Relaxed point defects in FeNi19O20 (C2/m)

Each is one defect in a periodic cell, named by the atoms that it adds and removes. Nearby atoms may have rearranged, and its site needn't be the most stable one. Unless it was free, the lattice is the bulk crystal's, which may come from another functional.

One Ni vacancy (Fe2Ni37O40, net moment 2 μB), relaxed in r2SCAN+U:
79
Lattice="-4.9085 -7.4262 -0.0002 0 14.8524 0 1.8159 0 -10.0947" pbc="T T T"
O 1.808 1.418 -10.083
O 1.803 4.456 -10.08
O 1.811 7.421 -10.082
O 1.81 10.412 -10.08
O -3.053 6.016 -9.999
Fe 0.442 -0.049 -9.534
Ni 0.466 2.986 -9.456
Ni 0.488 5.936 -9.451
Ni 0.483 8.923 -9.452
Ni 0.476 11.887 -9.504
O -0.876 7.437 -8.865
O -0.842 -1.458 -8.842
O -0.836 1.462 -8.823
O -0.868 4.454 -8.833
O -0.87 10.396 -8.816
Ni -2.204 -2.972 -8.193
Ni -2.224 0.006 -8.186
Ni -2.209 2.98 -8.19
Ni -2.188 5.937 -8.165
Ni -2.196 8.922 -8.176
O -3.543 -4.455 -7.573
O 1.338 0.011 -7.601
O -3.544 1.488 -7.569
O 1.357 5.944 -7.577
O 1.36 11.89 -7.575
Ni 0.02 -1.489 -6.911
Ni 0.02 1.489 -6.913
Ni 0.023 4.456 -6.926
Ni 0.023 7.433 -6.926
Ni 0.023 10.408 -6.925
O -1.313 -2.971 -6.318
O -1.312 0.009 -6.315
O -1.322 2.974 -6.308
O -1.318 5.949 -6.301
O -1.324 8.908 -6.305
Ni -2.654 -4.443 -5.663
Ni -2.666 -1.483 -5.678
Ni -2.658 1.482 -5.664
Ni -2.662 4.454 -5.663
Ni -2.661 7.431 -5.659
O -3.997 2.973 -5.054
O -3.996 -5.943 -5.044
O 0.902 4.447 -5.042
O -3.995 5.949 -5.043
O 0.899 7.44 -5.042
Ni -0.445 -0.033 -4.359
Ni -0.422 2.972 -4.405
Ni -0.423 5.943 -4.404
Ni -0.421 8.92 -4.402
Ni -0.441 11.921 -4.349
O -1.82 -1.475 -3.881
O -1.762 1.472 -3.778
O -1.758 4.465 -3.781
O -1.767 7.422 -3.776
O -1.764 10.406 -3.777
Ni -3.101 2.955 -3.156
Ni -3.156 5.92 -3.152
Ni -3.089 8.944 -3.162
Ni -3.055 -2.932 -3.121
Ni -3.064 -0.034 -3.129
O -4.455 -1.484 -2.509
O 0.44 2.972 -2.512
O -4.361 4.372 -2.546
O -4.367 7.514 -2.508
O 0.448 8.905 -2.514
Ni -0.9 1.468 -1.912
Ni -0.881 4.45 -1.894
Ni -0.859 7.435 -1.899
Ni -0.881 10.474 -1.894
O -2.306 -3.06 -1.205
O -2.286 0.085 -1.172
O -2.211 2.978 -1.236
O -2.253 5.965 -1.24
O -2.248 8.866 -1.221
Ni -3.541 -1.507 -0.662
Ni -3.611 4.46 -0.658
Fe -3.595 7.377 -0.709
Ni -3.583 -4.46 -0.622
Ni -3.6 1.513 -0.631
